Relaxed point defects in Ag2CdSnSeS3 (Cm)

Each is one defect in a periodic cell, named by the atoms that it adds and removes. Nearby atoms may have rearranged, and its site needn't be the most stable one. Unless it was free, the lattice is the bulk crystal's, which may come from another functional.

Sn in place of one Ag atom (Ag11Cd6S18Se6Sn7, charge +2, atomic moments summing to 0.7 μB), loosely relaxed in r2SCAN:
48
Lattice="8.2332 -4.0723 -6.0309 -8.2772 4.0723 -6.0386 8.2552 8.1447 0.0038" pbc="T T T"
S 2.03 2.135 -10.56
S 6.144 6.202 -10.615
Cd 6.129 4.064 -9.174
Cd 1.999 -0.096 -9.109
Sn 1.974 4.163 -9.081
Sn 6.106 8.07 -9.084
S 4.124 0.031 -7.691
S 8.238 4.047 -7.721
S -0.002 4.062 -7.707
S 4.127 8.138 -7.718
Se 8.116 0.087 -7.603
Se -4.28 4.025 -7.567
Se 12.218 4.035 -7.577
Se 4 4.099 -7.575
Se -0.116 8.14 -7.589
Se 8.118 8.159 -7.557
Sn 8.205 -2.134 -6.084
Ag 4.089 -1.921 -6.101
Ag 8.24 5.94 -6.068
Ag -4.171 6.231 -6.083
Ag 4.08 1.942 -6.033
Ag 12.367 1.873 -6.015
Ag -0.034 2.192 -6.032
Ag 8.225 2.252 -5.961
Ag -0.071 5.968 -6.05
Ag 4.085 6.273 -6
Ag 4.084 9.981 -6.012
Ag -0.034 10.302 -6.043
S 2.008 1.954 -4.577
S 10.294 1.955 -4.577
S -2.1 2.119 -4.58
S 6.128 2.153 -4.569
S -2.134 6.007 -4.585
S 6.173 6.006 -4.595
S 1.988 6.195 -4.586
S 10.292 6.198 -4.607
S 2.017 10.069 -4.571
S 6.097 -2.109 -4.533
Sn 2.07 -0.007 -3.172
Sn -2.217 4.061 -3.154
Cd 2.142 4.083 -3.175
Cd 6.043 8.119 -3.191
Cd 6.154 0.111 -3.067
Sn 6.145 4.093 -3.095
Cd 10.291 4.091 -3.137
Sn 1.969 8.123 -3.105
S 4.181 4.077 -1.668
S 8.273 8.073 -1.748

Sn in place of one Cd atom (Ag12Cd5S18Se6Sn7, charge +2), relaxed in r2SCAN:
48
Lattice="8.2332 -4.0723 -6.0309 -8.2772 4.0723 -6.0386 8.2552 8.1447 0.0038" pbc="T T T"
S 2.005 2.028 -10.56
S 6.154 6.197 -10.628
Sn 2.024 -0.002 -9.151
Cd 6.133 4.073 -9.174
Sn 6.054 8.157 -9.224
Sn 1.967 4.102 -9.064
S 4.058 0.011 -7.755
S -0.021 4.041 -7.706
S 8.241 4.103 -7.703
S 4.163 8.125 -7.716
Se 8.07 0.022 -7.576
Se 4.005 4.044 -7.571
Se -4.273 4.081 -7.599
Se 12.261 4.101 -7.552
Se -0.131 8.122 -7.587
Se 8.19 8.133 -7.631
Ag 8.241 -2.175 -6.068
Ag -4.161 6.253 -6.077
Ag 4.08 10.057 -6.091
Ag -0.01 10.303 -6.073
Ag 4.079 -1.876 -6.009
Ag 4.068 1.902 -5.989
Ag 12.362 1.9 -6.036
Ag -0.054 2.179 -6.011
Ag 8.228 2.212 -6.031
Ag -0.042 5.947 -6.045
Ag 8.216 5.944 -5.982
Ag 4.082 6.23 -6.036
S 6.175 -2.096 -4.598
S 1.994 1.946 -4.561
S 10.281 1.887 -4.577
S -2.145 2.087 -4.59
S 6.151 2.139 -4.581
S -2.127 6.017 -4.593
S 6.133 6.012 -4.569
S 10.277 6.197 -4.556
S 2.006 6.252 -4.575
S 2.029 10.184 -4.524
Sn -2.098 4.055 -3.185
Sn 1.986 -0.001 -3.103
Cd 6.141 0.031 -3.137
Cd 2.019 4.086 -3.131
Sn 6.116 4.071 -3.095
Cd 10.286 4.05 -3.133
Cd 6.173 8.11 -3.111
Sn 1.999 8.111 -3.026
S 0.03 -0.004 -1.679
S 4.137 4.088 -1.681

Ag in place of one Cd atom (Ag25Cd11S36Se12Sn12, charge -1), relaxed in r2SCAN:
96
Lattice="12.4048 0 6.0405 -0.0441 -8.1447 -12.0695 -0.0441 8.1447 -12.0695" pbc="T T T"
Ag 1.964 -0.007 -21.299
S 4.056 0 -19.809
Se 8.087 0.003 -19.651
Ag 4.047 -1.845 -18.119
Ag 4.036 1.86 -18.134
S 6.095 -2.138 -16.64
S 1.967 -1.943 -16.64
S 1.962 1.944 -16.645
S 6.085 2.139 -16.645
Cd 1.981 -4.066 -15.195
Sn 1.944 0.002 -15.184
Cd 6.104 0.002 -15.214
Cd 1.978 4.066 -15.199
Sn 10.223 -0.001 -15.122
S 4.111 -4.078 -13.754
S -0.028 0 -13.768
S 8.203 -0.003 -13.759
S 4.109 4.077 -13.758
Se 8.097 -4.079 -13.617
Se 3.959 0.005 -13.631
Se 12.245 0.003 -13.639
Se 8.094 4.085 -13.619
Ag 4.063 -2.182 -12.071
Ag 12.312 -2.145 -12.098
Ag 8.193 -1.887 -12.073
Ag 8.191 1.888 -12.08
Ag 12.298 2.149 -12.099
Ag 4.059 2.187 -12.067
Ag 4.061 -5.944 -12.032
Ag 4.065 5.951 -12.045
S 6.134 -6.213 -10.585
S 1.994 -6.006 -10.608
S 1.991 -2.108 -10.6
S 10.248 -2.135 -10.602
S 6.12 -1.942 -10.594
S 6.121 1.946 -10.596
S 1.99 2.108 -10.596
S 10.242 2.136 -10.601
S 2 6.002 -10.612
S 6.132 6.215 -10.585
Sn 1.965 -4.093 -9.174
Cd 6.112 -4.085 -9.156
Cd 2.001 -0.002 -9.161
Cd 10.256 0 -9.175
Sn 1.968 4.093 -9.172
Cd 6.109 4.087 -9.156
Sn 6.069 -8.144 -9.091
Sn 10.221 -4.068 -9.13
Sn 6.092 0.003 -9.137
Sn 10.22 4.069 -9.13
S 0.008 -4.067 -7.727
S 8.248 -4.075 -7.718
S 4.13 0.002 -7.714
S 0.009 4.069 -7.726
S 8.246 4.076 -7.719
Se 3.967 -4.066 -7.59
Se 12.234 -4.08 -7.576
Se 8.112 0.004 -7.589
Se 3.968 4.081 -7.585
Se 12.234 4.086 -7.576
Ag 12.35 -6.262 -5.997
Ag 8.215 -5.967 -6.029
Ag 8.215 -2.185 -6.037
Ag 4.08 -1.898 -6.037
Ag 12.341 -1.886 -6.032
Ag 4.086 1.906 -6.041
Ag 12.343 1.888 -6.036
Ag 8.213 2.189 -6.034
Ag 8.22 5.97 -6.032
Ag 12.357 6.264 -5.997
S 6.142 -2.13 -4.564
S 2.014 -1.936 -4.556
S 10.267 -1.944 -4.56
S 2.017 1.941 -4.558
S 10.269 1.943 -4.562
S 6.143 2.132 -4.561
S 10.256 -6.216 -4.548
S 10.259 6.214 -4.548
Sn 6.121 -4.076 -3.102
Cd 10.295 -4.09 -3.125
Sn 1.992 0.002 -3.085
Cd 6.141 0 -3.124
Sn 10.248 0 -3.101
Sn 6.124 4.077 -3.098
Cd 10.297 4.087 -3.125
S 0.021 0 -1.677
S 8.276 0 -1.69
Se 4.009 0.007 -1.533
Se 12.255 0.004 -1.538
Ag 12.37 -2.194 0
Ag 8.235 -1.878 0.011
Ag 8.238 1.879 0.008
Ag 12.369 2.198 0.004
S 10.298 -2.135 1.473
S 10.297 2.135 1.475
Cd 10.307 -0.001 2.913
